Relaxed point defects in Zn3MgS3Te (R3m)

Each is one defect in a periodic cell, named by the atoms that it adds and removes. Nearby atoms may have rearranged, and its site needn't be the most stable one. Unless it was free, the lattice is the bulk crystal's, which may come from another functional.

One interstitial Zn atom (Mg7S21Te7Zn22, charge +1, atomic moments summing to 0.6 μB), loosely relaxed in r2SCAN:
57
Lattice="-9.9806 3.4574 0 -1.9961 10.3722 0 -1.9961 -1.1525 -13.0771" pbc="T T T"
Zn -4.019 2.295 -13.059
Zn -5.997 5.746 -13.052
Zn -7.98 9.223 -13.053
Zn -10.02 5.743 -13.046
Zn -12.15 9.266 -12.979
Zn -7.994 2.111 -12.924
Zn -11.836 2.416 -12.924
S -4.016 2.305 -10.759
S -8 2.278 -10.662
S -10.003 5.749 -10.744
S -6.013 5.756 -10.749
S -12.004 9.208 -10.711
S -8.002 9.209 -10.747
S -4 9.225 -10.665
Zn -4.021 0.014 -10.066
Zn -5.986 3.455 -10.058
Zn -11.997 6.887 -10.064
Zn -8.01 6.904 -10.075
Zn -4.02 6.901 -10.053
Zn -9.987 3.461 -10.014
Zn -9.988 10.342 -10.033
S -8.022 6.896 -7.75
S -2.015 3.44 -7.734
S -9.998 3.459 -7.692
S -6.003 3.464 -7.725
S -3.998 6.904 -7.728
S -9.993 10.357 -7.71
S -6.021 10.384 -7.741
Zn -6.013 8.063 -7.172
Zn -2.021 1.148 -7.05
Zn -6.007 1.16 -7.059
Zn -4.001 4.601 -7.058
Zn -10.004 8.048 -7.068
Zn -11.98 11.518 -7.05
Zn -7.994 4.606 -7.044
S -6.02 8.068 -4.805
S -2.027 1.145 -4.703
S -8.004 4.606 -4.695
S -4.003 4.607 -4.713
S -10.007 8.038 -4.721
S -11.987 11.516 -4.701
S -8.009 11.535 -4.71
Mg -5.999 5.738 -3.957
Mg -8.041 9.231 -3.99
Mg -3.991 9.219 -3.952
Mg -8.004 2.306 -3.917
Mg -4.017 2.306 -3.93
Mg -10.007 5.743 -3.924
Mg -2.005 5.754 -3.943
Zn -5.972 8.051 -2.112
Te -4.016 2.286 -1.116
Te -2.035 5.746 -1.134
Te -10.007 5.768 -1.112
Te -8.097 9.267 -1.096
Te -10.004 12.665 -1.087
Te -6.026 5.608 -1.049
Te -3.87 9.281 -1.048

S in place of one Mg atom (Mg6S22Te7Zn21, charge -2), loosely relaxed in r2SCAN:
56
Lattice="-9.9806 3.4574 0 -1.9961 10.3722 0 -1.9961 -1.1525 -13.0771" pbc="T T T"
Zn -2.007 -1.145 -13.051
Zn -9.998 5.75 -13.057
Zn -12.015 9.237 -13.052
Zn -7.902 9.173 -13.058
Zn -7.975 2.248 -13.002
Zn -5.987 5.839 -13.05
S -3.988 2.35 -10.778
S -7.965 2.29 -10.685
S -10.016 5.759 -10.738
S -5.97 5.769 -10.721
S -11.96 9.24 -10.734
S -7.958 9.246 -10.729
S -3.955 9.238 -10.725
Zn -3.953 0.052 -10.114
Zn -8.01 6.911 -10.14
Zn -3.96 6.927 -10.07
Zn -9.949 3.473 -10.008
Zn -5.972 3.472 -10.024
Zn -11.976 6.941 -10.029
Zn -9.95 10.364 -10.014
S -8.033 6.896 -7.841
S -3.892 6.943 -7.751
S -5.917 10.468 -7.793
S -9.919 3.499 -7.694
S -5.945 3.482 -7.688
S -11.938 6.971 -7.704
S -9.921 10.388 -7.687
Zn -5.846 8.164 -7.359
Zn -5.93 1.15 -6.992
Zn -7.936 4.657 -6.954
Zn -3.957 4.65 -6.989
Zn -1.91 1.218 -6.922
Zn -9.92 8.094 -6.944
Zn -11.888 11.582 -6.899
S -6.611 7.723 -5.311
S -1.945 1.178 -4.675
S -3.991 4.665 -4.664
S -7.912 11.528 -4.667
S -11.964 11.58 -4.655
S -7.914 4.595 -4.619
S -9.969 8.126 -4.612
Mg -7.983 2.264 -3.916
Mg -3.883 2.319 -3.927
Mg -9.972 5.764 -3.95
Mg -1.989 5.872 -3.92
Mg -5.927 5.911 -3.795
Mg -7.831 9.219 -3.807
S -5.455 8.377 -3.617
Te -3.997 2.278 -1.087
Te -9.979 5.761 -1.118
Te -2.025 5.775 -1.093
Te -3.943 9.236 -1.117
Te -9.981 12.688 -1.076
Te -5.985 5.714 -0.97
Te -8.013 9.238 -0.989
Zn -1.994 3.465 -0.038

S in place of one Zn atom (Mg7S22Te7Zn20, charge +2), loosely relaxed in r2SCAN:
56
Lattice="-9.9806 3.4574 0 -1.9961 10.3722 0 -1.9961 -1.1525 -13.0771" pbc="T T T"
Zn -4.083 2.233 -12.968
Zn -7.943 2.468 -12.951
Zn -9.964 5.81 -12.97
Zn -12.024 9.235 -12.953
Zn -7.972 9.211 -12.976
Zn -5.845 5.675 -12.919
S -7.998 2.326 -10.692
S -4 2.272 -10.705
S -10.005 5.746 -10.705
S -5.973 5.743 -10.668
S -11.991 9.23 -10.693
S -7.976 9.207 -10.708
S -3.994 9.187 -10.544
Zn -9.974 10.375 -10.053
Zn -10.038 3.419 -9.983
Zn -5.978 3.439 -9.986
Zn -11.983 6.911 -10.024
Zn -7.994 6.9 -10.042
Zn -3.995 6.948 -9.959
Zn -5.938 10.323 -9.989
S -5.983 3.444 -7.668
S -9.971 3.468 -7.654
S -1.997 3.45 -7.697
S -7.988 6.917 -7.715
S -9.987 10.382 -7.723
S -6.01 10.367 -7.667
S -3.997 6.891 -7.636
Zn -7.966 4.62 -7.061
Zn -9.977 8.083 -7.073
Zn -5.993 1.135 -7.036
Zn -2.008 1.143 -7.048
Zn -3.986 4.595 -7.016
Zn -5.989 8.061 -7.033
Zn -11.978 11.52 -7.041
S -2.01 1.153 -4.68
S -7.952 4.629 -4.695
S -3.99 4.596 -4.662
S -9.984 8.098 -4.717
S -6.013 8.061 -4.68
S -11.98 11.51 -4.674
S -7.978 11.517 -4.679
Mg -7.983 2.313 -4.096
Mg -9.974 5.779 -4.141
Mg -4.006 9.21 -4.053
Mg -3.999 2.303 -3.934
Mg -5.962 5.771 -3.936
Mg -2.001 5.75 -3.947
Mg -7.993 9.221 -3.944
Te -9.986 5.863 -1.248
Te -4.06 9.101 -1.163
Te -9.933 12.732 -1.184
Te -4.091 2.281 -1.09
Te -1.935 5.676 -1.102
Te -5.958 5.901 -1.088
Te -8.025 9.262 -1.093
S -9.967 3.522 -0.482

S in place of one Zn atom (Mg7S22Te7Zn20, charge +1, atomic moments summing to 0.6 μB), loosely relaxed in r2SCAN:
56
Lattice="-9.9806 3.4574 0 -1.9961 10.3722 0 -1.9961 -1.1525 -13.0771" pbc="T T T"
Zn -4.102 2.262 -12.908
Zn -7.971 2.396 -12.926
Zn -5.896 5.684 -12.919
Zn -9.955 5.803 -12.944
Zn -12.031 9.184 -12.895
Zn -7.949 9.242 -12.94
S -3.993 9.211 -10.847
S -8.007 2.321 -10.661
S -4.001 2.286 -10.654
S -10.008 5.764 -10.673
S -5.976 5.763 -10.659
S -7.968 9.215 -10.672
S -11.993 9.241 -10.645
Zn -10.112 3.399 -10.019
Zn -5.989 3.455 -9.992
Zn -11.989 6.927 -9.997
Zn -7.997 6.903 -10.019
Zn -3.997 7.056 -10.003
Zn -5.864 10.29 -10.021
Zn -9.964 10.381 -10.021
S -9.985 3.459 -7.678
S -5.992 3.458 -7.669
S -1.997 3.455 -7.668
S -7.992 6.913 -7.693
S -4 6.921 -7.668
S -9.976 10.38 -7.692
S -5.984 10.361 -7.689
Zn -5.968 1.139 -7.036
Zn -1.999 1.143 -7.016
Zn -7.985 4.615 -7.026
Zn -3.992 4.617 -7.022
Zn -9.975 8.08 -7.031
Zn -5.992 8.066 -7.019
Zn -11.978 11.522 -7.024
S -2.015 1.156 -4.664
S -7.97 4.622 -4.672
S -3.997 4.611 -4.662
S -9.977 8.08 -4.689
S -6.014 8.063 -4.679
S -11.981 11.503 -4.672
S -7.975 11.514 -4.694
Mg -7.986 2.304 -4
Mg -9.983 5.762 -3.984
Mg -4.002 9.211 -3.98
Mg -4.006 2.308 -3.913
Mg -1.992 5.746 -3.919
Mg -5.983 5.773 -3.905
Mg -7.992 9.225 -3.905
S -9.916 3.486 -1.469
Te -10 5.972 -1.158
Te -4.131 9.073 -1.159
Te -9.799 12.569 -1.169
Te -4.042 2.291 -1.059
Te -1.954 5.696 -1.061
Te -5.989 5.818 -1.05
Te -7.995 9.287 -1.039

Te in place of one Zn atom (Mg7S21Te8Zn20, charge +2), loosely relaxed in r2SCAN:
56
Lattice="-9.9806 3.4574 0 -1.9961 10.3722 0 -1.9961 -1.1525 -13.0771" pbc="T T T"
Zn -4.054 2.336 -12.987
Zn -7.91 2.385 -12.974
Zn -5.969 5.689 -12.971
Zn -9.94 5.811 -12.982
Zn -12.015 9.164 -12.962
Zn -8.022 9.246 -12.98
S -7.991 2.312 -10.704
S -3.98 2.279 -10.715
S -10.001 5.737 -10.712
S -5.982 5.749 -10.702
S -11.981 9.217 -10.697
S -7.972 9.206 -10.712
S -3.979 9.165 -10.329
Zn -3.988 -0.016 -9.968
Zn -5.972 3.442 -10.01
Zn -11.972 6.905 -10.014
Zn -7.989 6.894 -10.046
Zn -9.97 10.375 -10.045
Zn -9.967 3.449 -9.945
Zn -3.994 6.854 -9.922
S -5.971 3.444 -7.693
S -1.985 3.452 -7.699
S -7.994 6.912 -7.726
S -9.984 10.388 -7.723
S -6.022 10.374 -7.657
S -9.955 3.478 -7.631
S -3.999 6.864 -7.612
Zn -2.011 1.151 -7.065
Zn -7.939 4.621 -7.06
Zn -9.972 8.093 -7.078
Zn -6 8.051 -7.056
Zn -11.977 11.516 -7.054
Zn -5.997 1.149 -7.02
Zn -3.976 4.571 -6.999
S -2.013 1.159 -4.707
S -7.944 4.625 -4.705
S -3.987 4.591 -4.653
S -6.021 8.049 -4.707
S -9.987 8.117 -4.735
S -11.978 11.508 -4.695
S -7.973 11.52 -4.674
Mg -9.97 5.788 -4.203
Mg -7.985 2.311 -4.1
Mg -4.01 9.211 -4.121
Mg -3.993 2.301 -3.914
Mg -5.961 5.766 -3.924
Mg -2.004 5.755 -3.932
Mg -7.99 9.219 -3.947
Te -9.984 6.066 -1.369
Te -4.2 9.081 -1.264
Te -9.823 12.608 -1.218
Te -4.003 2.293 -1.079
Te -6.006 5.796 -1.092
Te -1.999 5.768 -1.097
Te -8.008 9.249 -1.104
Te -10.01 3.569 -0.157

Te in place of one Zn atom (Mg7S21Te8Zn20, charge +1, atomic moments summing to 0.6 μB), loosely relaxed in r2SCAN:
56
Lattice="-9.9806 3.4574 0 -1.9961 10.3722 0 -1.9961 -1.1525 -13.0771" pbc="T T T"
Zn -4.001 2.382 -12.981
Zn -7.891 2.315 -12.92
Zn -6.016 5.684 -12.911
Zn -9.866 5.847 -12.921
Zn -12.059 9.2 -12.92
Zn -7.994 9.256 -12.935
S -7.971 2.298 -10.659
S -3.97 2.284 -10.705
S -9.991 5.744 -10.666
S -5.978 5.759 -10.654
S -11.978 9.224 -10.66
S -7.95 9.2 -10.672
S -3.959 9.182 -10.614
Zn -3.877 -0.061 -10.005
Zn -10.037 3.395 -9.988
Zn -5.958 3.442 -9.998
Zn -11.979 6.91 -10.008
Zn -7.991 6.89 -10.008
Zn -3.973 6.981 -9.959
Zn -9.953 10.361 -10.032
S -5.972 3.442 -7.674
S -1.997 3.448 -7.684
S -9.964 3.458 -7.655
S -8 6.898 -7.693
S -9.977 10.383 -7.708
S -5.995 10.362 -7.68
S -3.996 6.882 -7.633
Zn -6.003 8.047 -7.054
Zn -9.982 8.088 -7.07
Zn -5.972 1.132 -7.028
Zn -1.998 1.137 -7.041
Zn -7.962 4.597 -7.028
Zn -3.983 4.591 -6.988
Zn -11.976 11.514 -7.027
S -2.011 1.155 -4.69
S -7.959 4.61 -4.679
S -6.042 8.036 -4.72
S -9.996 8.119 -4.74
S -11.979 11.51 -4.676
S -7.961 11.499 -4.689
S -3.995 4.592 -4.634
Mg -9.976 5.792 -4.105
Mg -4.027 9.2 -4.071
Mg -7.969 2.29 -4.028
Mg -3.998 2.29 -3.895
Mg -5.98 5.764 -3.895
Mg -2.005 5.758 -3.906
Mg -7.999 9.208 -3.909
Te -9.9 6.329 -1.352
Te -4.45 8.92 -1.317
Te -9.71 12.547 -1.218
Te -3.936 2.29 -1.057
Te -2.045 5.83 -1.068
Te -8.031 9.303 -1.053
Te -6.028 5.718 -1.048
Te -10.111 3.58 -0.916

Mg in place of one S atom (Mg8S20Te7Zn21, charge +2), loosely relaxed in r2SCAN:
56
Lattice="-9.9806 3.4574 0 -1.9961 10.3722 0 -1.9961 -1.1525 -13.0771" pbc="T T T"
Zn -4.018 9.213 -12.224
S -7.908 2.254 -10.818
S -4.004 2.384 -10.815
S -6.044 5.706 -10.801
S -9.91 5.858 -10.808
S -11.933 9.122 -10.803
S -8.073 9.241 -10.808
Zn -4.392 0.246 -10.148
Zn -5.993 3.442 -10.118
Zn -9.497 3.727 -10.126
Zn -3.989 6.443 -10.142
Zn -11.934 6.858 -10.071
Zn -7.942 6.982 -10.067
Zn -10.038 10.352 -10.071
Mg -3.986 9.228 -9.271
S -10.051 3.417 -7.855
S -5.901 10.328 -7.853
S -6.002 3.466 -7.766
S -3.977 7.024 -7.849
S -1.982 3.443 -7.743
S -7.984 6.912 -7.731
S -9.982 10.341 -7.735
Zn -6.153 1.238 -6.97
Zn -1.98 1.212 -6.954
Zn -3.98 4.476 -7.024
Zn -9.977 8.029 -6.981
Zn -6.029 8.048 -6.987
Zn -11.893 11.499 -6.954
Zn -7.88 4.679 -6.948
S -1.986 1.141 -4.657
S -8.02 4.587 -4.657
S -4.005 4.645 -4.749
S -9.981 8.009 -4.666
S -5.942 8.1 -4.691
S -8.016 11.548 -4.685
S -11.975 11.551 -4.656
Mg -7.986 9.215 -3.95
Mg -3.995 2.329 -3.936
Mg -6.009 5.78 -3.918
Mg -1.986 5.761 -3.924
Mg -8.006 2.31 -3.71
Mg -9.99 5.733 -3.716
Mg -3.968 9.236 -3.728
Te -4.019 2.298 -1.167
Te -7.995 9.227 -1.183
Te -1.988 5.748 -1.149
Te -6.003 5.778 -1.15
Te -9.98 5.587 -0.854
Te -3.868 9.289 -0.864
Te -10.139 12.766 -0.845
Zn -5.992 3.46 -0.102
Zn -2.008 3.453 -0.095
Zn -8 6.94 -0.087
Zn -3.994 6.899 -0.077
Zn -9.959 10.372 -0.072
Zn -6.002 10.357 -0.086

Mg in place of one S atom (Mg8S20Te7Zn21, charge -2), loosely relaxed in r2SCAN:
56
Lattice="-9.9806 3.4574 0 -1.9961 10.3722 0 -1.9961 -1.1525 -13.0771" pbc="T T T"
Zn -11.991 9.235 -13.059
Zn -4.014 9.181 -13.051
Zn -8.002 2.308 -13.049
Zn -5.95 5.782 -12.956
Zn -9.979 5.768 -12.885
Zn -7.954 9.245 -12.933
S -4.004 2.323 -10.809
S -11.928 9.219 -10.761
S -4.04 9.155 -10.751
S -8.023 2.362 -10.749
S -5.942 5.741 -10.682
S -7.984 9.294 -10.667
S -10.02 5.744 -10.62
Zn -4.032 0.043 -10.072
Zn -10.089 3.467 -10.066
Zn -5.945 3.488 -10.065
Zn -3.96 6.812 -10.056
Zn -11.989 6.871 -10.069
Zn -9.922 10.454 -10.072
Zn -7.954 6.886 -8.615
S -5.945 3.317 -7.724
S -10.084 3.376 -7.724
S -2.108 3.484 -7.728
Zn -7.981 4.622 -7.672
S -3.866 6.85 -7.714
Zn -5.984 8.022 -7.693
S -5.885 10.447 -7.734
S -9.996 10.509 -7.728
Zn -9.904 8.078 -7.647
Zn -5.92 1.068 -7.076
Zn -1.958 1.226 -7.074
Zn -4.06 4.579 -7.078
Zn -11.97 11.524 -7.05
Mg -7.995 6.909 -6.133
S -2.002 1.127 -4.674
S -3.989 4.612 -4.68
S -7.978 4.743 -4.689
S -9.872 7.993 -4.675
S -6.111 8.001 -4.705
S -11.985 11.527 -4.674
S -8 11.519 -4.68
Mg -7.992 2.387 -3.982
Mg -1.925 5.726 -3.984
Mg -4.07 9.164 -3.951
Mg -3.998 2.299 -3.915
Mg -10.022 5.724 -3.767
Mg -5.946 5.749 -3.758
Mg -7.991 9.257 -3.751
Te -2.009 5.792 -1.16
Te -9.993 12.695 -1.15
Te -4.014 2.294 -1.112
Te -4.032 9.213 -1.115
Te -9.962 5.76 -1.016
Te -5.992 5.798 -1
Te -7.963 9.215 -0.992
Zn -2.02 3.494 -0.031

Mg in place of one S atom (Mg8S20Te7Zn21, charge -4), relaxed in r2SCAN:
56
Lattice="-9.9806 3.4574 0 -1.9961 10.3722 0 -1.9961 -1.1525 -13.0771" pbc="T T T"
Zn -7.993 2.308 -13.034
Zn -10.023 5.731 -12.987
Zn -5.881 5.746 -12.996
Zn -11.981 9.206 -12.991
Zn -4.004 9.175 -12.987
Zn -7.939 9.309 -13.016
S -4.006 2.335 -10.807
S -10.16 5.66 -10.76
S -5.846 5.695 -10.76
S -7.966 9.436 -10.786
S -8.028 2.372 -10.747
S -4.038 9.133 -10.708
S -11.896 9.209 -10.709
Zn -4.018 0.057 -10.059
Zn -10.097 3.458 -10.056
Zn -5.951 3.489 -10.056
Zn -9.902 10.472 -10.058
Zn -3.945 6.797 -10.037
Zn -11.989 6.865 -10.03
Zn -7.961 6.913 -8.948
Zn -9.76 8.029 -7.795
S -5.962 3.345 -7.725
S -10.097 3.395 -7.725
S -2.115 3.47 -7.705
Zn -8.003 4.816 -7.744
S -3.866 6.849 -7.708
Zn -6.143 7.915 -7.678
S -5.918 10.429 -7.731
S -9.992 10.535 -7.726
Zn -5.926 1.096 -7.085
Zn -1.992 1.209 -7.096
Zn -4.068 4.579 -7.095
Zn -11.973 11.543 -7.068
Mg -8.036 6.911 -6.165
S -2.015 1.133 -4.684
S -4.006 4.628 -4.689
S -11.976 11.53 -4.663
S -8 11.509 -4.668
S -7.976 4.661 -4.47
S -9.911 8.006 -4.493
S -6.036 8.043 -4.459
Mg -4.005 2.318 -3.966
Mg -1.948 5.728 -3.982
Mg -7.984 2.338 -3.9
Mg -4.023 9.197 -3.888
Mg -10.033 5.71 -3.784
Mg -5.957 5.75 -3.739
Mg -7.985 9.249 -3.736
Te -4.014 2.348 -1.181
Te -1.96 5.765 -1.181
Te -3.999 9.216 -1.078
Te -9.988 12.66 -1.07
Te -10.009 5.709 -1.043
Te -5.967 5.788 -0.978
Te -7.959 9.224 -0.974
Zn -2.017 3.482 -0.019

Mg in place of one S atom (Mg8S20Te7Zn21, charge +1, atomic moments summing to 0.5 μB), loosely relaxed in r2SCAN:
56
Lattice="-9.9806 3.4574 0 -1.9961 10.3722 0 -1.9961 -1.1525 -13.0771" pbc="T T T"
Zn -13.717 12.524 -12.087
S -7.926 2.273 -10.813
S -4.027 2.392 -10.766
S -6.076 5.703 -10.803
S -9.911 5.884 -10.796
S -11.975 9.14 -10.795
S -8.094 9.259 -10.774
Zn -9.893 3.556 -10.534
Zn -4.046 6.832 -10.523
Zn -6.042 3.482 -10.106
Zn -11.929 6.885 -10.072
Zn -7.951 6.958 -10.067
Zn -10.095 10.383 -10.105
Zn -4.556 0.34 -9.981
Mg -3.892 9.199 -9.22
S -3.965 6.962 -7.855
S -5.728 10.244 -7.891
S -9.987 3.407 -7.82
S -6.023 3.522 -7.747
S -11.947 6.892 -7.734
S -7.987 6.936 -7.722
S -10.034 10.36 -7.729
Zn -3.946 4.586 -7.086
Zn -8.005 4.664 -7.016
Zn -9.98 8.033 -6.973
Zn -5.961 7.989 -7.005
Zn -1.863 1.184 -6.948
Zn -6.446 1.424 -6.882
Zn -11.982 11.511 -6.933
S -4.001 4.646 -4.771
S -8.034 4.6 -4.678
S -5.942 8.098 -4.692
S -8.045 11.565 -4.66
S -1.979 1.135 -4.636
S -9.991 8.005 -4.645
S -11.987 11.537 -4.62
Mg -3.988 2.338 -3.962
Mg -7.989 9.21 -3.968
Mg -1.998 5.749 -3.887
Mg -6.011 5.771 -3.939
Mg -8.036 2.34 -3.704
Mg -9.987 5.725 -3.67
Mg -3.98 9.229 -3.69
Te -3.949 2.267 -1.183
Te -5.988 5.754 -1.163
Te -7.918 9.203 -1.2
Te -1.956 5.713 -1.108
Te -10.043 12.689 -0.879
Te -9.94 5.528 -0.798
Te -3.789 9.275 -0.836
Zn -5.91 3.428 -0.08
Zn -7.979 6.941 -0.053
Zn -3.999 6.881 -0.067
Zn -5.932 10.339 -0.05
Zn -1.961 3.407 -0.04
Zn -9.891 10.303 -0.047

Mg in place of one S atom (Mg8S20Te7Zn21, charge -1, atomic moments summing to 0.5 μB), relaxed in r2SCAN:
56
Lattice="-9.9806 3.4574 0 -1.9961 10.3722 0 -1.9961 -1.1525 -13.0771" pbc="T T T"
Zn -12.009 9.235 -13.069
Zn -4.03 9.195 -13.07
Zn -8.001 2.283 -13.05
Zn -9.999 5.745 -12.916
Zn -5.995 5.784 -12.927
Zn -7.98 9.191 -12.92
S -4.042 2.317 -10.809
S -11.949 9.213 -10.763
S -4.06 9.153 -10.763
S -8.034 2.324 -10.745
S -10.042 5.729 -10.647
S -5.996 5.761 -10.63
S -7.993 9.204 -10.631
Zn -4.047 0.033 -10.1
Zn -10.097 3.45 -10.112
Zn -5.985 3.478 -10.074
Zn -3.972 6.822 -10.059
Zn -12.009 6.858 -10.12
Zn -9.932 10.411 -10.089
Zn -7.789 6.963 -8.739
S -10.086 3.348 -7.751
S -2.111 3.47 -7.754
S -5.903 10.522 -7.753
S -6.007 3.42 -7.722
S -3.86 6.882 -7.709
S -9.954 10.407 -7.731
Zn -8.123 4.634 -7.58
Zn -5.918 8.139 -7.646
Zn -10.014 8.006 -7.483
Zn -5.946 1.14 -7.069
Zn -1.951 1.213 -7.047
Zn -4.064 4.613 -7.046
Zn -11.92 11.478 -7.028
Mg -7.871 6.948 -6.138
S -7.941 4.759 -4.766
S -9.84 8.01 -4.773
S -1.978 1.127 -4.671
S -3.953 4.606 -4.667
S -6.074 8.013 -4.7
S -11.946 11.528 -4.667
S -7.979 11.543 -4.689
Mg -7.965 2.401 -3.966
Mg -3.973 2.295 -3.878
Mg -1.903 5.736 -3.949
Mg -4.026 9.168 -3.926
Mg -9.988 5.737 -3.815
Mg -7.966 9.282 -3.763
Mg -5.909 5.748 -3.748
Te -10.003 12.698 -1.15
Te -4.019 2.255 -1.078
Te -9.984 5.765 -1.061
Te -2.038 5.787 -1.135
Te -4.043 9.198 -1.099
Te -5.997 5.768 -0.994
Te -7.994 9.201 -1.002
Zn -2.033 3.481 -0.037

Mg in place of one S atom (Mg8S20Te7Zn21, charge -3, atomic moments summing to 0.4 μB), loosely relaxed in r2SCAN:
56
Lattice="-9.9806 3.4574 0 -1.9961 10.3722 0 -1.9961 -1.1525 -13.0771" pbc="T T T"
Zn -7.996 2.299 -13.043
Zn -5.91 5.755 -12.985
Zn -11.988 9.227 -13.043
Zn -4.008 9.176 -13.042
Zn -7.956 9.285 -12.986
Zn -10.011 5.744 -12.93
S -4.005 2.327 -10.814
S -8.024 2.368 -10.75
S -11.912 9.222 -10.75
S -10.095 5.698 -10.69
S -5.891 5.714 -10.731
S -4.04 9.146 -10.749
S -7.974 9.371 -10.74
Zn -4.024 0.051 -10.068
Zn -10.094 3.46 -10.065
Zn -5.944 3.489 -10.063
Zn -3.954 6.806 -10.058
Zn -11.991 6.872 -10.063
Zn -9.909 10.465 -10.064
Zn -7.981 6.904 -8.705
S -5.952 3.328 -7.724
S -10.088 3.384 -7.725
S -2.116 3.478 -7.724
Zn -7.986 4.703 -7.684
S -3.865 6.852 -7.717
Zn -6.049 7.979 -7.682
Zn -9.852 8.054 -7.705
S -5.895 10.442 -7.73
S -9.995 10.518 -7.723
Zn -5.922 1.077 -7.077
Zn -1.969 1.22 -7.079
Zn -4.066 4.582 -7.083
Zn -11.971 11.532 -7.057
Mg -7.98 6.914 -6.126
S -2.008 1.127 -4.674
S -3.995 4.62 -4.681
S -11.981 11.53 -4.666
S -8.001 11.515 -4.671
S -7.973 4.707 -4.586
S -9.887 8.001 -4.601
S -6.079 8.018 -4.574
Mg -1.93 5.726 -3.984
Mg -4 2.309 -3.938
Mg -7.989 2.369 -3.944
Mg -4.05 9.176 -3.914
Mg -10.028 5.721 -3.777
Mg -5.947 5.744 -3.732
Mg -7.993 9.256 -3.734
Te -4.015 2.324 -1.153
Te -1.976 5.774 -1.18
Te -4.019 9.218 -1.095
Te -9.985 12.677 -1.121
Te -9.991 5.736 -1.035
Te -5.984 5.781 -0.977
Te -7.973 9.218 -0.98
Zn -2.02 3.488 -0.03

Mg in place of one Te atom (Mg8S21Te6Zn21, charge +2), loosely relaxed in r2SCAN:
56
Lattice="-9.9806 3.4574 0 -1.9961 10.3722 0 -1.9961 -1.1525 -13.0771" pbc="T T T"
Zn -11.801 9.249 -13.056
Zn -7.887 2.322 -12.979
Zn -4.18 2.344 -13.006
Zn -4.55 9.109 -12.963
Zn -6.076 6.287 -12.933
S -7.933 9.181 -10.769
S -8.023 2.31 -10.682
S -4.05 2.336 -10.698
S -10.029 5.751 -10.747
S -6.01 5.833 -10.671
S -4.071 9.221 -10.697
S -11.982 9.259 -10.729
Zn -10.035 3.484 -10.067
Zn -12.003 6.943 -10.096
Zn -9.93 10.334 -10.123
Zn -4.044 0.016 -9.992
Zn -6.023 3.49 -10.036
Zn -8.047 6.926 -10.034
Zn -4.006 6.937 -9.998
S -10.06 3.451 -7.65
S -6.017 3.504 -7.682
S -2.038 3.557 -7.739
S -8.108 6.878 -7.698
S -9.945 10.372 -7.729
S -4.022 6.991 -7.601
S -6.014 10.389 -7.639
Zn -11.906 11.497 -7.41
Zn -5.996 1.218 -6.968
Zn -2.078 1.356 -7.029
Zn -8.001 4.597 -6.953
Zn -4.027 4.632 -6.951
Zn -6.217 8.041 -7.018
Zn -10.032 8.087 -6.956
Mg -4.015 9.236 -5.325
S -2.008 1.176 -4.691
S -6.009 8.075 -4.68
S -7.993 4.646 -4.619
S -3.999 4.592 -4.62
S -9.984 8.099 -4.62
S -8.024 11.536 -4.635
S -12.089 11.593 -4.334
Mg -10.002 5.783 -3.856
Mg -4.014 2.276 -3.835
Mg -7.951 2.367 -3.819
Mg -2.01 5.71 -3.817
Mg -5.973 5.782 -3.848
Mg -7.975 9.243 -3.816
Mg -2.733 8.515 -1.992
Te -4.009 2.07 -1.024
Te -10.165 5.718 -1.032
Te -5.835 5.826 -1.023
Te -2.028 5.916 -0.964
Te -7.782 9.164 -1.017
Te -10.127 12.798 -0.972
Zn -8.034 6.786 -0.012
Zn -5.411 10.003 -0.041

Mg in place of one Te atom (Mg8S21Te6Zn21, charge +4), loosely relaxed in r2SCAN:
56
Lattice="-9.9806 3.4574 0 -1.9961 10.3722 0 -1.9961 -1.1525 -13.0771" pbc="T T T"
Zn -8.142 2.272 -12.986
Zn -4.033 2.337 -12.978
Zn -11.892 9.103 -12.987
Zn -9.855 5.643 -12.917
Zn -11.59 2.399 -12.777
Zn -5.936 5.366 -12.805
Zn -8.349 9.282 -12.792
S -8.004 2.251 -10.703
S -4.011 2.279 -10.691
S -10.013 5.67 -10.661
S -11.956 9.177 -10.704
S -5.988 5.749 -10.618
S -7.959 9.166 -10.614
S -4 9.176 -10.604
Zn -3.979 0.011 -9.987
Zn -6.003 3.405 -9.989
Zn -8.031 6.834 -10
Zn -11.987 6.888 -10.028
Zn -3.946 6.858 -9.985
Zn -9.995 10.334 -9.994
Zn -9.962 3.389 -9.919
S -5.994 3.432 -7.677
S -2.017 3.497 -7.69
S -8.06 6.836 -7.687
S -9.905 10.326 -7.69
S -10.022 3.412 -7.574
S -4 6.942 -7.645
S -5.944 10.33 -7.628
Zn -1.995 1.261 -7.242
Zn -5.958 1.151 -6.998
Zn -7.962 4.562 -6.972
Zn -4.04 4.629 -7.009
Zn -6.136 7.93 -7.025
Zn -9.981 8.053 -6.998
Zn -11.832 11.377 -7.007
Mg -3.992 9.214 -5.435
S -3.985 4.643 -4.678
S -10.001 8.116 -4.66
S -5.974 8.107 -4.675
S -8.035 11.527 -4.664
S -12.004 11.56 -4.664
S -2.004 1.143 -4.552
S -7.941 4.639 -4.641
Mg -4.102 2.369 -4.02
Mg -9.896 5.836 -4.005
Mg -7.981 9.234 -3.958
Mg -8.014 2.342 -3.942
Mg -5.945 5.812 -3.929
Mg -2.022 5.803 -3.913
Mg -2.034 0.609 -2.191
Te -3.994 2.195 -1.094
Te -10.046 5.659 -1.078
Te -5.916 5.711 -1.081
Te -1.97 5.781 -1.086
Te -7.9 9.042 -1.098
Te -10.061 12.551 -1.1
